Relaxed crystal structures

Li3OI (Pm-3m), relaxed in r2SCAN:
{"group": "Pm-3m", "cell": {"a": 4.134}, "sites": [["Li", "3c", 0, 0.5, 0.5], ["O", "1b", 0.5, 0.5, 0.5], ["I", "1a", 0, 0, 0]]}

TaOF3 (Immm), relaxed in r2SCAN:
{"group": "Immm", "cell": {"a": 3.834, "b": 4.055, "c": 8.383}, "sites": [["Ta", "2a", 0, 0, 0], ["O", "2b", 0.5, 0, 0], ["F", "2d", 0, 0.5, 0], ["F", "4i", 0, 0, 0.2246]]}

TaOF3 (Cmcm), relaxed in r2SCAN:
{"group": "Cmcm", "cell": {"a": 8.47, "b": 5.586, "c": 5.609}, "sites": [["Ta", "4c", 0, 0.2239, 0.25], ["O", "4a", 0, 0, 0], ["F", "4b", 0, 0.5, 0], ["F", "8g", 0.2168, 0.2904, 0.25]]}

Li3OCl (R-3m), relaxed in r2SCAN:
{"group": "R-3m", "cell": {"a": 3.552, "c": 34.755}, "sites": [["Li", "6c", 0, 0, 0.3149], ["Li", "6c", 0, 0, 0.0521], ["Li", "6c", 0, 0, 0.4283], ["O", "6c", 0, 0, 0.3697], ["Cl", "6c", 0, 0, 0.1181]]}

Li3OBr (Cmcm), relaxed in r2SCAN:
{"group": "Cmcm", "cell": {"a": 3.793, "b": 19.144, "c": 3.798}, "sites": [["Li", "4c", 0, 0.9606, 0.25], ["Li", "4c", 0, 0.5768, 0.25], ["Li", "4c", 0, 0.1618, 0.25], ["O", "4c", 0, 0.0614, 0.25], ["Br", "4c", 0, 0.3236, 0.25]]}
